Relaxed structures from a DFT study of a vacancy of Ca in CaF2 (Fm-3m)

They can include metastable forms and reference structures, such as a clean host or a free molecule. Learned potentials proposed many of the starting structures, and made any amorphous part.

A periodic cell (Ca39F80, charge -1, net moment 1 μB), relaxed in HSEsol:
119
Lattice="-5.3992 8.0988 8.0988 -8.0988 8.0988 -5.3992 -8.0988 -5.3992 8.0988" pbc="T T T"
Ca -8.169 5.419 -2.687
F -4.052 4.056 -1.362
F -6.717 6.733 -1.389
F -6.763 4.042 -1.346
F -9.431 6.75 -1.277
F -9.446 9.429 -1.274
Ca -2.673 2.656 -0.006
Ca -10.792 5.395 0.002
Ca -5.386 5.377 -0.002
Ca -8.096 8.093 0.002
Ca -10.818 10.785 0.01
F -4.119 1.343 1.346
F -6.735 4.048 1.349
F -4.044 4.047 1.35
F -12.135 6.732 1.343
F -6.744 6.74 1.302
F -6.777 1.355 1.357
F -12.067 4.031 1.361
F -9.415 4.049 1.355
F -9.442 6.752 1.377
F -12.146 9.408 1.36
F -9.445 9.448 1.376
F -12.145 12.072 1.378
F -1.503 1.49 1.501
Ca -13.475 5.366 2.613
Ca -8.101 -0.007 2.71
Ca -2.691 -0.008 2.66
Ca -10.781 2.699 2.706
Ca -5.394 2.699 2.704
Ca -8.085 5.407 2.707
Ca -10.786 8.103 2.715
Ca -13.501 10.79 2.699
F -14.866 1.659 4.017
F -14.896 3.588 3.982
F -6.76 4.048 4.05
F -12.151 6.775 4.034
F -6.741 6.76 3.975
F -4.043 -1.359 4.051
F -6.746 -1.348 4.051
F -12.162 1.344 4.067
F -6.752 1.349 4.053
F -4.054 1.348 4.054
F -9.451 1.351 4.057
F -4.057 4.047 4.058
F -12.186 4.07 4.069
F -9.464 4.053 4.052
F -14.837 6.51 4.06
F -9.448 6.748 4.055
F -14.849 9.34 4.053
F -12.155 9.502 4.058
F -9.46 9.459 4.059
F -14.826 12.043 4.067
F -12.139 12.327 4.061
F -15.004 14.68 4.209
Ca -10.781 -0.019 5.401
Ca -5.398 -0.008 5.393
Ca -8.085 2.712 5.411
Ca -16.292 5.367 5.418
Ca -10.787 5.424 5.402
Ca -5.408 5.439 5.427
Ca -13.512 8.065 5.396
Ca -8.066 8.105 5.435
Ca -16.207 10.788 5.407
Ca -10.8 10.819 5.402
Ca -13.397 2.69 5.485
F -6.59 -3.904 6.593
F -6.897 6.61 6.603
F -14.827 4.058 6.687
F -9.442 4.062 6.742
F -12.191 6.74 6.738
F -14.882 6.751 6.746
F -17.551 9.432 6.75
F -14.858 9.446 6.748
F -12.192 9.44 6.736
F -9.439 -1.296 6.756
F -6.737 -1.294 6.767
F -12.104 1.341 6.767
F -9.431 1.369 6.751
F -6.741 1.352 6.751
F -6.736 3.999 6.767
F -12.117 4.06 6.765
F -17.57 6.734 6.754
F -9.523 6.768 6.757
F -9.527 9.459 6.757
F -17.546 12.142 6.752
F -14.856 12.145 6.757
Ca -8.102 -0.017 8.09
Ca -10.76 2.714 8.113
Ca -13.511 5.41 8.093
Ca -8.071 5.441 8.091
Ca -16.204 8.102 8.096
Ca -10.826 8.107 8.098
Ca -18.936 10.794 8.108
Ca -13.498 10.794 8.101
F -20.091 9.292 9.29
F -12.14 1.35 9.413
F -14.851 4.053 9.394
F -12.144 4.057 9.413
F -14.863 6.749 9.448
F -12.19 6.749 9.446
F -17.55 6.752 9.436
F -9.524 6.76 9.439
F -9.43 -1.286 9.456
F -9.442 1.371 9.451
F -9.435 4.057 9.457
F -14.834 9.445 9.453
F -17.475 9.459 9.461
Ca -18.886 8.128 10.726
Ca -10.813 0.002 10.797
Ca -13.495 2.701 10.768
Ca -16.199 5.394 10.805
Ca -10.8 5.4 10.796
F -12.159 1.359 12.074
F -14.844 4.044 12.069
F -12.157 4.041 12.075
F -14.849 6.749 12.146
F -17.548 6.754 12.132
Ca -13.5 5.353 13.521
F -14.991 4.193 14.702

A periodic cell (Ca39F80, charge -2), relaxed in HSEsol:
119
Lattice="-5.3992 8.0988 8.0988 -8.0988 8.0988 -5.3992 -8.0988 -5.3992 8.0988" pbc="T T T"
F -6.602 6.599 -3.912
Ca -8.099 5.437 -2.737
F -4.049 4.052 -1.354
F -6.747 4.047 -1.347
F -9.442 6.752 -1.278
F -6.754 6.754 -1.296
F -9.444 9.439 -1.279
Ca -8.099 2.707 -0.007
Ca -2.67 2.67 0.002
Ca -10.795 5.397 0.004
Ca -5.393 5.402 -0.016
Ca -8.102 8.095 0.017
Ca -10.799 10.793 0.005
F -4.119 1.348 1.348
F -6.734 4.049 1.348
F -6.743 6.742 1.349
F -6.773 1.357 1.357
F -12.075 4.033 1.353
F -9.408 4.052 1.35
F -4.05 4.058 1.351
F -12.142 6.734 1.353
F -9.446 6.741 1.388
F -12.142 9.409 1.357
F -9.455 9.442 1.389
F -12.153 12.078 1.359
F -1.504 1.497 1.498
Ca -8.099 -0.007 2.707
Ca -2.67 0.002 2.67
Ca -10.771 2.698 2.698
Ca -5.384 2.703 2.703
Ca -13.532 5.353 2.697
Ca -8.076 5.406 2.714
Ca -10.799 8.079 2.72
Ca -13.495 10.781 2.703
F -6.747 -1.347 4.047
F -6.734 1.348 4.049
F -12.075 1.353 4.033
F -12.076 4.037 4.037
F -6.733 4.05 4.05
F -14.86 6.802 4.038
F -6.737 6.761 3.997
F -14.843 12.095 4.044
F -12.155 12.077 4.046
F -4.049 -1.355 4.053
F -9.408 1.35 4.052
F -4.05 1.351 4.058
F -9.412 4.051 4.051
F -4.042 4.051 4.051
F -12.153 6.735 4.057
F -9.445 6.742 4.064
F -12.151 9.411 4.058
F -9.455 9.446 4.065
F -14.855 9.45 4.057
F -14.706 4.188 4.188
F -14.996 14.711 4.2
Ca -8.099 -2.737 5.437
Ca -10.795 0.004 5.397
Ca -5.393 -0.016 5.402
Ca -13.532 2.697 5.353
Ca -8.076 2.714 5.406
Ca -16.205 5.36 5.36
Ca -10.799 5.399 5.399
Ca -5.393 5.439 5.439
Ca -13.521 8.084 5.393
Ca -8.065 8.102 5.445
Ca -16.204 10.815 5.397
Ca -10.802 10.795 5.402
F -6.602 -3.912 6.599
F -6.891 6.611 6.611
F -6.743 1.349 6.742
F -12.142 1.353 6.734
F -9.446 1.388 6.741
F -12.153 4.057 6.735
F -9.445 4.063 6.742
F -17.555 6.748 6.748
F -14.864 6.749 6.749
F -12.185 6.748 6.748
F -17.547 9.448 6.741
F -12.189 9.449 6.747
F -14.863 9.45 6.75
F -17.548 12.153 6.746
F -9.443 -1.279 6.752
F -6.754 -1.296 6.755
F -14.86 4.038 6.802
F -6.737 3.997 6.761
F -9.521 6.762 6.762
F -9.523 9.446 6.766
F -14.85 12.146 6.752
Ca -8.102 0.017 8.095
Ca -10.799 2.72 8.079
Ca -13.521 5.393 8.085
Ca -8.065 5.445 8.102
Ca -16.213 8.096 8.096
Ca -10.827 8.101 8.101
Ca -18.927 10.797 8.129
F -20.093 9.301 9.301
F -9.444 -1.279 9.44
F -12.142 1.357 9.41
F -9.455 1.389 9.442
F -12.151 4.058 9.411
F -9.455 4.065 9.446
F -17.548 6.741 9.448
F -12.189 6.746 9.449
F -9.523 6.765 9.446
F -14.824 9.442 9.442
F -14.855 4.057 9.45
F -14.863 6.749 9.451
F -17.478 9.451 9.451
Ca -10.799 0.005 10.794
Ca -13.495 2.703 10.782
Ca -16.204 5.397 10.815
Ca -10.802 5.402 10.795
Ca -18.928 8.129 10.797
F -12.153 1.359 12.078
F -14.843 4.044 12.095
F -12.155 4.046 12.077
F -14.85 6.752 12.146
F -17.548 6.746 12.153
F -14.996 4.2 14.711
